Relaxed structures from a DFT study of these cases:
- Si vacancy in TiSi2 (Cmcm)
- interstitial Si in TiSi2 (Cmcm)
- Ti vacancy in TiSi2 (Cmcm)
- Si on Ti's site in TiSi2 (Cmcm)
- interstitial Ti in TiSi2 (Cmcm)
- Ti on Si's site in TiSi2 (Cmcm)

They can include metastable forms and reference structures, such as a clean host or a free molecule. Learned potentials proposed many of the starting structures, and made any amorphous part.

A periodic cell (Si145Ti72), relaxed in r2SCAN:
217
Lattice="-10.5825 0 -10.6963 10.5825 0 -10.6963 10.5825 -13.5139 0" pbc="T T T"
Si 3.526 -4.197 -20.501
Ti 1.796 -5.324 -18.757
Ti 5.256 -5.323 -18.757
Ti 7.053 -12.123 -18.717
Ti 10.58 -12.113 -18.719
Si 8.817 -10.13 -18.717
Si 7.053 -7.547 -18.711
Si -0.05 -3.357 -18.668
Si -1.78 -0.774 -18.712
Si 1.756 -0.769 -18.715
Si 3.526 -7.73 -18.64
Si 3.526 -3.271 -18.439
Si 8.816 -12.713 -16.934
Si 12.338 -12.708 -16.933
Si 7.057 -10.144 -16.933
Si 10.578 -10.137 -16.937
Ti 5.305 -8.166 -16.917
Ti 8.813 -8.15 -16.936
Si 3.526 -6.007 -16.948
Si 7.043 -5.961 -16.941
Si 1.716 -3.371 -16.89
Si 5.336 -3.371 -16.89
Ti -0.012 -1.387 -16.928
Ti 3.526 -1.348 -16.896
Ti 3.526 -12.122 -15.153
Ti 7.055 -12.116 -15.154
Ti 10.579 -12.116 -15.153
Ti 14.108 -12.122 -15.154
Si 8.817 -10.127 -15.153
Si 12.342 -10.135 -15.162
Si 10.576 -7.537 -15.157
Ti -1.765 -5.36 -15.153
Ti 1.764 -5.359 -15.15
Ti 5.288 -5.359 -15.15
Ti 8.817 -5.36 -15.153
Si -5.283 -0.778 -15.16
Si -1.765 -0.779 -15.153
Si 1.759 -10.135 -15.145
Si 5.293 -10.136 -15.145
Si -0.006 -7.537 -15.149
Si 3.526 -7.548 -15.141
Si 7.058 -7.537 -15.149
Si -0.012 -3.372 -15.136
Si 3.526 -3.372 -15.134
Si 7.064 -3.372 -15.136
Si 1.752 -0.778 -15.147
Si 5.3 -0.778 -15.147
Si 5.296 -12.708 -13.373
Si 8.818 -12.713 -13.372
Si 12.342 -12.722 -13.369
Si 15.874 -12.722 -13.369
Si 14.108 -10.155 -13.381
Si 3.526 -10.138 -13.369
Si 7.056 -10.137 -13.369
Si 10.577 -10.144 -13.373
Ti 1.76 -8.152 -13.368
Ti 5.292 -8.152 -13.368
Ti 12.33 -8.166 -13.39
Ti 8.821 -8.15 -13.37
Si -0.001 -5.966 -13.368
Si 3.526 -5.964 -13.367
Si 7.053 -5.966 -13.368
Si 10.591 -5.961 -13.365
Si -5.246 -3.371 -13.416
Si -1.746 -3.38 -13.384
Si 1.764 -3.38 -13.365
Si 5.288 -3.38 -13.365
Si 8.797 -3.38 -13.384
Ti -3.519 -1.387 -13.378
Ti 0 -1.39 -13.371
Ti 3.526 -1.392 -13.368
Ti 7.052 -1.39 -13.371
Si 14.109 -7.73 -11.666
Ti -0.003 -12.113 -11.587
Ti 3.526 -12.118 -11.587
Ti 7.055 -12.113 -11.587
Ti 10.581 -12.123 -11.59
Ti 14.108 -12.128 -11.592
Ti 17.635 -12.123 -11.59
Si 12.34 -10.157 -11.598
Si 15.877 -10.157 -11.598
Si 1.761 -10.128 -11.586
Si 5.29 -10.128 -11.586
Si 8.818 -10.13 -11.589
Si -3.53 -7.547 -11.595
Si -0.004 -7.543 -11.587
Si 3.526 -7.544 -11.587
Si 7.056 -7.543 -11.587
Si 10.582 -7.547 -11.595
Ti -1.763 -5.354 -11.59
Ti 1.763 -5.36 -11.586
Ti 5.289 -5.36 -11.586
Ti 8.815 -5.354 -11.59
Si -3.48 -3.357 -11.638
Si 0.007 -3.369 -11.588
Si 3.526 -3.372 -11.585
Si 7.045 -3.369 -11.588
Si 10.532 -3.357 -11.638
Si -8.826 -0.769 -11.591
Si -5.287 -0.769 -11.591
Si -1.751 -0.774 -11.594
Si 1.764 -0.793 -11.589
Si 5.288 -0.793 -11.589
Si 8.803 -0.774 -11.594
Ti -5.327 -5.323 -11.549
Ti 12.379 -5.324 -11.549
Si 1.765 -12.711 -9.805
Si 5.287 -12.711 -9.805
Si 8.825 -12.714 -9.805
Si 12.345 -12.735 -9.805
Si 15.871 -12.735 -9.805
Si 19.392 -12.714 -9.805
Si 10.573 -10.157 -9.805
Si 14.108 -10.186 -9.805
Si 17.644 -10.157 -9.805
Si -0.001 -10.136 -9.805
Si 3.526 -10.135 -9.805
Si 7.053 -10.136 -9.805
Ti -1.771 -8.152 -9.805
Ti 8.823 -8.152 -9.805
Ti 12.325 -8.207 -9.805
Ti 15.892 -8.207 -9.805
Ti 1.761 -8.149 -9.805
Ti 5.291 -8.149 -9.805
Si 14.109 -6.407 -9.805
Si -3.519 -5.983 -9.805
Si -0.002 -5.967 -9.805
Si 3.526 -5.968 -9.805
Si 7.054 -5.967 -9.805
Si 10.571 -5.983 -9.805
Si -1.741 -3.378 -9.805
Si 1.766 -3.382 -9.805
Si 5.285 -3.382 -9.805
Si 8.793 -3.378 -9.805
Si -5.001 -3.276 -9.805
Si 12.053 -3.276 -9.805
Ti -7.057 -1.458 -9.805
Ti 0.004 -1.391 -9.805
Ti 3.526 -1.393 -9.805
Ti 7.048 -1.391 -9.805
Ti -3.488 -1.346 -9.805
Ti 10.54 -1.346 -9.805
Ti 3.526 -12.118 -8.023
Ti 7.055 -12.113 -8.022
Ti 10.581 -12.123 -8.02
Ti 14.108 -12.128 -8.017
Si 12.34 -10.157 -8.012
Si 15.877 -10.157 -8.012
Si 1.761 -10.128 -8.024
Si 5.29 -10.128 -8.024
Si 8.818 -10.13 -8.02
Si -0.004 -7.543 -8.023
Si 3.526 -7.544 -8.023
Si 7.056 -7.543 -8.023
Si 10.582 -7.547 -8.015
Ti -1.763 -5.354 -8.02
Ti 1.763 -5.36 -8.024
Ti 5.289 -5.36 -8.024
Ti 8.815 -5.354 -8.02
Si -3.48 -3.357 -7.972
Si 0.007 -3.369 -8.022
Si 3.526 -3.372 -8.025
Si 7.045 -3.369 -8.022
Si -5.287 -0.769 -8.019
Si -1.751 -0.774 -8.015
Si 1.764 -0.793 -8.021
Si 5.288 -0.793 -8.021
Si 5.296 -12.708 -6.237
Si 8.818 -12.713 -6.238
Si 12.342 -12.722 -6.241
Si 15.874 -12.722 -6.241
Si 14.108 -10.155 -6.229
Si 3.526 -10.138 -6.241
Si 7.056 -10.137 -6.241
Si 10.577 -10.144 -6.237
Ti 1.76 -8.152 -6.242
Ti 5.292 -8.152 -6.242
Ti 12.33 -8.166 -6.22
Ti 8.821 -8.15 -6.239
Si -0.001 -5.966 -6.242
Si 3.526 -5.964 -6.243
Si 7.053 -5.966 -6.242
Si 10.591 -5.961 -6.245
Si -1.746 -3.38 -6.226
Si 1.764 -3.38 -6.245
Si 5.288 -3.38 -6.245
Si 8.797 -3.38 -6.226
Ti -3.519 -1.387 -6.232
Ti 0 -1.39 -6.239
Ti 3.526 -1.392 -6.242
Ti 7.052 -1.39 -6.239
Ti 7.055 -12.116 -4.456
Ti 10.579 -12.116 -4.457
Si 5.293 -10.136 -4.465
Si 8.817 -10.127 -4.457
Si 3.526 -7.548 -4.468
Si 7.058 -7.537 -4.461
Ti 1.764 -5.359 -4.46
Ti 5.288 -5.359 -4.46
Si -0.012 -3.372 -4.474
Si 3.526 -3.372 -4.476
Si 7.064 -3.372 -4.474
Si -1.765 -0.779 -4.457
Si 1.752 -0.778 -4.463
Si 8.816 -12.713 -2.676
Si 12.338 -12.708 -2.677
Si 7.057 -10.144 -2.677
Si 10.578 -10.137 -2.673
Ti 5.305 -8.166 -2.693
Ti 8.813 -8.15 -2.674
Si 3.526 -6.007 -2.662
Si 7.043 -5.961 -2.669
Si 1.716 -3.371 -2.72
Ti -0.012 -1.387 -2.682
Ti 3.526 -1.348 -2.714
Si 3.526 -3.271 -1.171
Si 8.817 -10.13 -0.893

A periodic cell (Si144Ti71), relaxed in r2SCAN:
215
Lattice="-10.5825 0 -10.6963 10.5825 0 -10.6963 10.5825 -13.5139 0" pbc="T T T"
Ti 7.059 -12.124 -18.719
Ti 10.585 -12.124 -18.719
Si 5.292 -10.132 -18.719
Si 8.819 -10.134 -18.719
Si 7.055 -7.552 -18.719
Si 3.496 -7.468 -18.719
Ti 5.276 -5.364 -18.719
Si 3.5 -3.443 -18.719
Si -1.756 -0.814 -18.719
Si 1.764 -0.789 -18.719
Si 3.416 -5.87 -16.996
Si 1.764 -3.483 -16.971
Si 8.822 -12.738 -16.939
Si 12.346 -12.737 -16.932
Si 7.055 -10.138 -16.934
Si 10.584 -10.143 -16.934
Ti 5.299 -8.154 -16.946
Ti 8.823 -8.153 -16.936
Si 7.045 -5.976 -16.935
Si 5.291 -3.386 -16.94
Ti 0.008 -1.412 -16.938
Ti 3.52 -1.412 -16.938
Ti 3.527 -12.12 -15.153
Ti 7.057 -12.121 -15.153
Ti 10.584 -12.122 -15.153
Ti 14.109 -12.122 -15.153
Si 5.291 -10.126 -15.156
Si 8.82 -10.132 -15.151
Si -0.009 -7.485 -15.186
Si 3.536 -7.485 -15.186
Si 7.055 -7.548 -15.151
Ti -1.758 -5.37 -15.156
Ti 5.286 -5.37 -15.156
Ti 8.816 -5.364 -15.158
Si -3.522 -3.376 -15.156
Si 7.049 -3.376 -15.156
Si -5.289 -0.785 -15.155
Si -1.759 -0.794 -15.153
Si 1.764 -0.807 -15.152
Si 5.287 -0.794 -15.153
Si 12.346 -10.128 -15.146
Si 10.585 -7.55 -15.15
Ti 1.764 -5.356 -15.13
Si 0.005 -3.371 -15.147
Si 3.523 -3.371 -15.147
Si 5.291 -12.725 -13.37
Si 8.819 -12.725 -13.371
Si 12.346 -12.729 -13.373
Si 15.873 -12.725 -13.371
Si 3.526 -10.135 -13.378
Si 7.055 -10.14 -13.37
Si 10.584 -10.135 -13.363
Si 14.109 -10.135 -13.363
Ti 1.764 -8.141 -13.386
Ti 5.29 -8.15 -13.374
Ti 8.82 -8.15 -13.367
Ti 12.346 -8.141 -13.355
Si -0.008 -5.97 -13.364
Si 3.536 -5.97 -13.364
Si 7.055 -5.965 -13.37
Si 10.574 -5.97 -13.377
Si -1.762 -3.386 -13.373
Si 1.764 -3.374 -13.368
Si 5.289 -3.386 -13.373
Si 8.821 -3.386 -13.368
Ti -3.528 -1.395 -13.37
Ti -0.002 -1.39 -13.364
Ti 3.529 -1.39 -13.364
Ti 7.055 -1.395 -13.37
Ti 0.001 -12.122 -11.588
Ti 3.526 -12.122 -11.588
Ti 7.053 -12.121 -11.588
Ti 10.583 -12.12 -11.588
Ti 14.11 -12.12 -11.588
Ti 17.64 -12.121 -11.588
Si -1.762 -10.132 -11.59
Si 1.764 -10.128 -11.594
Si 5.29 -10.132 -11.59
Si 8.819 -10.126 -11.585
Si 12.346 -10.119 -11.574
Si 15.873 -10.126 -11.585
Si -3.528 -7.548 -11.59
Si 0.002 -7.55 -11.591
Si 3.525 -7.55 -11.591
Si 7.055 -7.548 -11.59
Si 10.574 -7.485 -11.555
Si 14.119 -7.485 -11.555
Ti -5.297 -5.37 -11.585
Ti -1.766 -5.364 -11.582
Ti 1.764 -5.359 -11.592
Ti 5.294 -5.364 -11.582
Ti 8.824 -5.37 -11.585
Ti 12.346 -5.356 -11.611
Si -3.533 -3.376 -11.585
Si -0.002 -3.371 -11.584
Si 3.529 -3.371 -11.584
Si 7.061 -3.376 -11.585
Si 10.587 -3.371 -11.594
Si -8.819 -0.807 -11.589
Si -5.296 -0.794 -11.588
Si -1.766 -0.785 -11.586
Si 1.764 -0.782 -11.583
Si 5.293 -0.785 -11.586
Si 8.823 -0.794 -11.588
Si 1.764 -12.737 -9.809
Si 5.288 -12.738 -9.802
Si 8.818 -12.721 -9.805
Si 12.346 -12.716 -9.805
Si 15.874 -12.721 -9.805
Si 19.405 -12.738 -9.802
Si 0.002 -10.143 -9.806
Si 3.526 -10.143 -9.806
Si 7.055 -10.138 -9.807
Si 10.579 -10.131 -9.799
Si 14.114 -10.131 -9.799
Si 17.637 -10.138 -9.807
Ti -1.76 -8.153 -9.805
Ti 1.764 -8.151 -9.806
Ti 5.287 -8.153 -9.805
Ti 8.811 -8.154 -9.795
Ti 15.882 -8.154 -9.795
Ti 12.346 -8.144 -9.817
Si -3.537 -5.976 -9.806
Si -0.001 -5.972 -9.806
Si 3.528 -5.972 -9.806
Si 7.065 -5.976 -9.806
Si 12.346 -3.483 -9.77
Si -5.292 -3.386 -9.801
Si -1.767 -3.382 -9.804
Si 1.764 -3.381 -9.803
Si 5.294 -3.382 -9.804
Si 8.819 -3.386 -9.801
Ti -7.063 -1.412 -9.803
Ti -3.527 -1.393 -9.806
Ti -0.001 -1.392 -9.804
Ti 3.528 -1.392 -9.804
Ti 7.055 -1.393 -9.806
Ti 10.59 -1.412 -9.803
Si 10.694 -5.87 -9.744
Si 13.998 -5.87 -9.744
Ti 3.525 -12.124 -8.022
Ti 7.051 -12.124 -8.022
Ti 10.583 -12.123 -8.022
Ti 14.11 -12.123 -8.022
Si 1.764 -10.135 -8.022
Si 5.291 -10.134 -8.022
Si 8.818 -10.132 -8.022
Si 12.346 -10.118 -8.022
Si 7.055 -7.552 -8.022
Si 0 -7.545 -8.022
Si 3.528 -7.545 -8.022
Si 10.614 -7.468 -8.022
Ti -1.771 -5.362 -8.022
Ti 1.764 -5.363 -8.022
Ti 5.299 -5.362 -8.022
Ti 8.834 -5.364 -8.022
Si -3.536 -3.374 -8.022
Si -0.003 -3.374 -8.022
Si 3.53 -3.374 -8.022
Si 7.064 -3.374 -8.022
Si 10.61 -3.443 -8.022
Si -5.299 -0.814 -8.022
Si -1.766 -0.784 -8.022
Si 1.764 -0.781 -8.022
Si 5.293 -0.784 -8.022
Si 10.694 -5.87 -6.3
Si 5.288 -12.738 -6.242
Si 8.818 -12.721 -6.24
Si 12.346 -12.716 -6.24
Si 15.874 -12.721 -6.24
Si 3.526 -10.143 -6.238
Si 7.055 -10.138 -6.238
Si 10.579 -10.131 -6.246
Si 14.114 -10.131 -6.246
Ti 1.764 -8.151 -6.239
Ti 5.287 -8.153 -6.24
Ti 8.811 -8.154 -6.25
Ti 12.346 -8.144 -6.227
Si -0.001 -5.972 -6.238
Si 3.528 -5.972 -6.238
Si 7.065 -5.976 -6.239
Si -1.767 -3.382 -6.241
Si 1.764 -3.381 -6.241
Si 5.294 -3.382 -6.241
Si 8.819 -3.386 -6.244
Ti -3.527 -1.393 -6.238
Ti -0.001 -1.392 -6.241
Ti 3.528 -1.392 -6.241
Ti 7.055 -1.393 -6.238
Ti 7.053 -12.121 -4.457
Ti 10.583 -12.12 -4.457
Si 5.29 -10.132 -4.454
Si 8.819 -10.126 -4.46
Si 12.346 -10.119 -4.47
Si 3.525 -7.55 -4.453
Si 7.055 -7.548 -4.455
Ti 1.764 -5.359 -4.452
Ti 5.294 -5.364 -4.462
Si -0.002 -3.371 -4.46
Si 3.529 -3.371 -4.46
Si -1.766 -0.785 -4.459
Si 1.764 -0.782 -4.461
Si 8.819 -12.725 -2.674
Si 12.346 -12.729 -2.671
Si 7.055 -10.14 -2.674
Si 10.584 -10.135 -2.682
Ti 5.29 -8.15 -2.671
Ti 8.82 -8.15 -2.677
Si 3.536 -5.97 -2.681
Si 7.055 -5.965 -2.674
Si 1.764 -3.374 -2.677
Si 5.289 -3.386 -2.672
Ti -0.002 -1.39 -2.681
Ti 3.529 -1.39 -2.681
Si 3.523 -3.371 -0.898

A periodic cell (Si143Ti72), relaxed in r2SCAN:
215
Lattice="-10.5825 0 -10.6963 10.5825 0 -10.6963 10.5825 -13.5139 0" pbc="T T T"
Si 1.764 -3.338 -20.483
Ti 7.052 -12.12 -18.719
Ti 10.543 -12.101 -18.719
Si 5.289 -10.129 -18.719
Si 8.815 -10.13 -18.719
Si 3.527 -7.53 -18.719
Si 7.054 -7.544 -18.719
Ti 1.764 -5.364 -18.719
Ti 5.289 -5.359 -18.719
Si 0.024 -3.317 -18.719
Si 3.503 -3.317 -18.719
Si -1.718 -0.781 -18.719
Si 12.346 -13.004 -17.142
Si 1.764 -3.338 -16.954
Si 8.81 -12.727 -16.929
Si 10.59 -10.152 -16.942
Si 7.054 -10.14 -16.936
Ti 5.289 -8.149 -16.936
Ti 8.817 -8.149 -16.933
Si 3.524 -5.953 -16.934
Si 7.052 -5.967 -16.936
Si -1.761 -3.376 -16.937
Si 5.288 -3.376 -16.937
Ti -0.03 -1.392 -16.896
Ti 3.558 -1.392 -16.896
Ti 3.526 -12.12 -15.15
Ti 10.598 -12.13 -15.173
Ti 14.095 -12.13 -15.173
Si 5.288 -10.13 -15.15
Si 8.822 -10.138 -15.157
Si 12.346 -10.144 -15.17
Si 10.583 -7.551 -15.153
Si 0.002 -7.538 -15.154
Si 3.526 -7.538 -15.154
Si 7.054 -7.545 -15.153
Ti -1.764 -5.365 -15.15
Ti 5.292 -5.365 -15.15
Ti 8.818 -5.364 -15.155
Si -3.527 -3.372 -15.154
Si 0.002 -3.369 -15.158
Si 3.525 -3.369 -15.158
Si 7.054 -3.372 -15.154
Si -5.292 -0.785 -15.152
Si 1.764 -0.757 -15.171
Ti 7.049 -12.12 -15.148
Si 1.764 -10.129 -15.15
Ti 1.764 -5.364 -15.149
Si -1.769 -0.8 -15.15
Si 5.297 -0.8 -15.15
Si 5.283 -12.725 -13.361
Si 8.827 -12.725 -13.38
Si 12.346 -12.722 -13.374
Si 15.865 -12.725 -13.38
Si 0.003 -10.148 -13.359
Si 3.525 -10.148 -13.359
Si 7.055 -10.141 -13.37
Si 10.585 -10.148 -13.381
Si 14.107 -10.148 -13.381
Ti 1.764 -8.155 -13.369
Ti 5.291 -8.152 -13.37
Ti 8.819 -8.152 -13.371
Ti 12.346 -8.155 -13.372
Si 0.001 -5.97 -13.367
Si 3.526 -5.97 -13.367
Si 7.055 -5.969 -13.37
Si 10.584 -5.97 -13.374
Si -1.762 -3.384 -13.37
Si 1.764 -3.382 -13.373
Si 5.29 -3.384 -13.37
Si 8.82 -3.384 -13.37
Ti -3.528 -1.394 -13.37
Ti 0.005 -1.394 -13.372
Ti 3.523 -1.394 -13.372
Ti 7.055 -1.394 -13.37
Ti 0.016 -12.13 -11.568
Ti 3.512 -12.13 -11.568
Ti 7.061 -12.12 -11.592
Ti 10.584 -12.12 -11.59
Ti 14.108 -12.12 -11.59
Ti 17.631 -12.12 -11.592
Si -1.76 -10.138 -11.584
Si 1.764 -10.144 -11.571
Si 5.288 -10.138 -11.584
Si 8.822 -10.13 -11.59
Si 12.346 -10.129 -11.591
Si 15.87 -10.13 -11.59
Si 0.001 -7.551 -11.588
Si 3.527 -7.551 -11.588
Si -3.529 -7.545 -11.588
Si 7.056 -7.545 -11.588
Si 10.584 -7.538 -11.587
Si 14.108 -7.538 -11.587
Ti -5.291 -5.365 -11.591
Ti -1.764 -5.364 -11.586
Ti 1.764 -5.364 -11.585
Ti 5.292 -5.364 -11.586
Ti 8.818 -5.365 -11.591
Ti 12.346 -5.364 -11.591
Si -7.058 -3.369 -11.583
Si -3.528 -3.372 -11.586
Si 0.001 -3.373 -11.589
Si 3.526 -3.373 -11.589
Si 7.056 -3.372 -11.586
Si 10.585 -3.369 -11.583
Si -8.819 -0.757 -11.57
Si -5.286 -0.8 -11.591
Si -1.763 -0.785 -11.589
Si 1.764 -0.783 -11.588
Si 5.29 -0.785 -11.589
Si 8.813 -0.8 -11.591
Si 5.3 -12.727 -9.812
Si 8.822 -12.726 -9.805
Si 12.346 -12.725 -9.804
Si 15.871 -12.726 -9.805
Si 19.393 -12.727 -9.812
Si 0.008 -10.152 -9.799
Si 3.52 -10.152 -9.799
Si 7.056 -10.14 -9.805
Si 10.583 -10.138 -9.806
Si 14.109 -10.138 -9.806
Si 17.636 -10.14 -9.805
Ti -1.766 -8.149 -9.808
Ti 1.764 -8.142 -9.805
Ti 5.293 -8.149 -9.808
Ti 8.821 -8.149 -9.805
Ti 12.346 -8.149 -9.804
Ti 15.872 -8.149 -9.805
Si -3.53 -5.967 -9.804
Si -0.001 -5.977 -9.804
Si 3.528 -5.977 -9.804
Si 7.058 -5.967 -9.804
Si 10.586 -5.953 -9.806
Si 14.107 -5.953 -9.806
Si -5.294 -3.376 -9.804
Si -1.765 -3.382 -9.805
Si 1.764 -3.384 -9.805
Si 5.292 -3.382 -9.805
Si 8.822 -3.376 -9.804
Ti -7.025 -1.392 -9.844
Ti -3.529 -1.393 -9.799
Ti 0 -1.394 -9.806
Ti 3.528 -1.394 -9.806
Ti 7.056 -1.393 -9.799
Ti 10.552 -1.392 -9.844
Si 1.764 -13.004 -9.599
Ti 3.567 -12.101 -8.022
Ti 7.058 -12.12 -8.022
Ti 10.583 -12.119 -8.022
Ti 14.11 -12.119 -8.022
Si 1.764 -10.154 -8.022
Si 5.295 -10.13 -8.022
Si 8.821 -10.129 -8.022
Si 12.346 -10.127 -8.022
Si -0.001 -7.559 -8.022
Si 3.528 -7.559 -8.022
Si 7.056 -7.544 -8.022
Si 10.583 -7.53 -8.022
Ti -1.764 -5.365 -8.022
Ti 1.764 -5.364 -8.022
Ti 5.292 -5.365 -8.022
Ti 8.821 -5.359 -8.022
Si -3.529 -3.374 -8.022
Si -0.001 -3.374 -8.022
Si 3.528 -3.374 -8.022
Si 7.057 -3.374 -8.022
Si -5.337 -0.781 -8.022
Si -1.764 -0.785 -8.022
Si 1.764 -0.787 -8.022
Si 5.292 -0.785 -8.022
Si 5.3 -12.727 -6.233
Si 8.822 -12.726 -6.239
Si 12.346 -12.725 -6.241
Si 15.871 -12.726 -6.239
Si 3.52 -10.152 -6.246
Si 7.056 -10.14 -6.239
Si 10.583 -10.138 -6.238
Si 14.109 -10.138 -6.238
Ti 1.764 -8.142 -6.239
Ti 5.293 -8.149 -6.237
Ti 8.821 -8.149 -6.24
Ti 12.346 -8.149 -6.241
Si -0.001 -5.977 -6.241
Si 3.528 -5.977 -6.241
Si 7.058 -5.967 -6.24
Si 10.586 -5.953 -6.238
Si -1.765 -3.382 -6.24
Si 1.764 -3.384 -6.239
Si 5.292 -3.382 -6.24
Ti -3.529 -1.393 -6.246
Ti 0 -1.394 -6.238
Ti 3.528 -1.394 -6.238
Ti 7.056 -1.393 -6.246
Ti 7.061 -12.12 -4.452
Ti 10.584 -12.12 -4.454
Si 5.288 -10.138 -4.461
Si 8.822 -10.13 -4.454
Si 3.527 -7.551 -4.457
Si 7.056 -7.545 -4.456
Ti 1.764 -5.364 -4.459
Ti 5.292 -5.364 -4.458
Si 0.001 -3.373 -4.455
Si 3.526 -3.373 -4.455
Si -1.763 -0.785 -4.456
Si 1.764 -0.783 -4.457
Si 8.827 -12.725 -2.665
Si 12.346 -12.722 -2.671
Si 7.055 -10.141 -2.674
Ti 5.291 -8.152 -2.674
Ti 8.819 -8.152 -2.674
Si 3.526 -5.97 -2.677
Si 7.055 -5.969 -2.674
Si 1.764 -3.382 -2.672
Si 5.29 -3.384 -2.674
Ti 0.005 -1.394 -2.673
Ti 3.523 -1.394 -2.673
